Relaxed structures from a DFT study of a single Co adatom on Co(0001) under 1.5% of biaxial tension

They can include metastable forms and reference structures, such as a clean host or a free molecule. Learned potentials proposed many of the starting structures, and made any amorphous part.

A clean slab (Co64, net moment 117.2 μB), relaxed in r2SCAN+rVV10 with the first 32 atoms held:
64
Lattice="10.0034 0 0 5.0017 8.6632 0 0 0 21.5" pbc="T T F"
Co 0 0 2
Co 2.501 0 2
Co 5.002 0 2
Co 7.503 0 2
Co 1.25 2.166 2
Co 3.751 2.166 2
Co 6.252 2.166 2
Co 8.753 2.166 2
Co 2.501 4.332 2
Co 5.002 4.332 2
Co 7.503 4.332 2
Co 10.003 4.332 2
Co 3.751 6.497 2
Co 6.252 6.497 2
Co 8.753 6.497 2
Co 11.254 6.497 2
Co 2.501 1.444 4.003
Co 5.002 1.444 4.003
Co 7.503 1.444 4.003
Co 10.003 1.444 4.003
Co 3.751 3.61 4.003
Co 6.252 3.61 4.003
Co 8.753 3.61 4.003
Co 11.254 3.61 4.003
Co 5.002 5.776 4.003
Co 7.503 5.776 4.003
Co 10.003 5.776 4.003
Co 12.504 5.776 4.003
Co 6.252 7.941 4.003
Co 8.753 7.941 4.003
Co 11.254 7.941 4.003
Co 13.755 7.941 4.003
Co 0 0 6.052
Co 2.501 0 6.052
Co 5.002 0 6.052
Co 7.503 0 6.052
Co 1.25 2.166 6.052
Co 3.751 2.166 6.052
Co 6.252 2.166 6.052
Co 8.753 2.166 6.052
Co 2.501 4.332 6.052
Co 5.002 4.332 6.052
Co 7.503 4.332 6.052
Co 10.003 4.332 6.052
Co 3.751 6.497 6.052
Co 6.252 6.497 6.052
Co 8.753 6.497 6.052
Co 11.254 6.497 6.052
Co 2.501 1.444 7.957
Co 5.002 1.444 7.957
Co 7.503 1.444 7.957
Co 10.003 1.444 7.957
Co 3.751 3.61 7.957
Co 6.252 3.61 7.957
Co 8.753 3.61 7.957
Co 11.254 3.61 7.957
Co 5.002 5.776 7.957
Co 7.503 5.776 7.957
Co 10.003 5.776 7.957
Co 12.504 5.776 7.957
Co 6.252 7.941 7.957
Co 8.753 7.941 7.957
Co 11.254 7.941 7.957
Co 13.755 7.941 7.957

A clean slab (Co64, net moment 112.5 μB), relaxed in RPBE with the first 32 atoms held:
64
Lattice="10.2133 0 0 5.1067 8.845 0 0 0 21.9511" pbc="T T F"
Co 0 0 2.042
Co 2.553 0 2.042
Co 5.107 0 2.042
Co 7.66 0 2.042
Co 1.277 2.211 2.042
Co 3.83 2.211 2.042
Co 6.383 2.211 2.042
Co 8.937 2.211 2.042
Co 2.553 4.423 2.042
Co 5.107 4.423 2.042
Co 7.66 4.423 2.042
Co 10.213 4.423 2.042
Co 3.83 6.634 2.042
Co 6.383 6.634 2.042
Co 8.937 6.634 2.042
Co 11.49 6.634 2.042
Co 2.553 1.474 4.087
Co 5.107 1.474 4.087
Co 7.66 1.474 4.087
Co 10.213 1.474 4.087
Co 3.83 3.685 4.087
Co 6.383 3.685 4.087
Co 8.937 3.685 4.087
Co 11.49 3.685 4.087
Co 5.107 5.897 4.087
Co 7.66 5.897 4.087
Co 10.213 5.897 4.087
Co 12.767 5.897 4.087
Co 6.383 8.108 4.087
Co 8.937 8.108 4.087
Co 11.49 8.108 4.087
Co 14.043 8.108 4.087
Co 0 0 6.156
Co 2.553 0 6.156
Co 5.107 0 6.156
Co 7.66 0 6.156
Co 1.277 2.211 6.156
Co 3.83 2.211 6.156
Co 6.383 2.211 6.156
Co 8.937 2.211 6.156
Co 2.553 4.423 6.156
Co 5.107 4.423 6.156
Co 7.66 4.423 6.156
Co 10.213 4.423 6.156
Co 3.83 6.634 6.156
Co 6.383 6.634 6.156
Co 8.937 6.634 6.156
Co 11.49 6.634 6.156
Co 2.553 1.474 8.101
Co 5.107 1.474 8.101
Co 7.66 1.474 8.101
Co 10.213 1.474 8.101
Co 3.83 3.685 8.101
Co 6.383 3.685 8.101
Co 8.937 3.685 8.101
Co 11.49 3.685 8.101
Co 5.107 5.897 8.101
Co 7.66 5.897 8.101
Co 10.213 5.897 8.101
Co 12.767 5.897 8.101
Co 6.383 8.108 8.101
Co 8.937 8.108 8.101
Co 11.49 8.108 8.101
Co 14.043 8.108 8.101
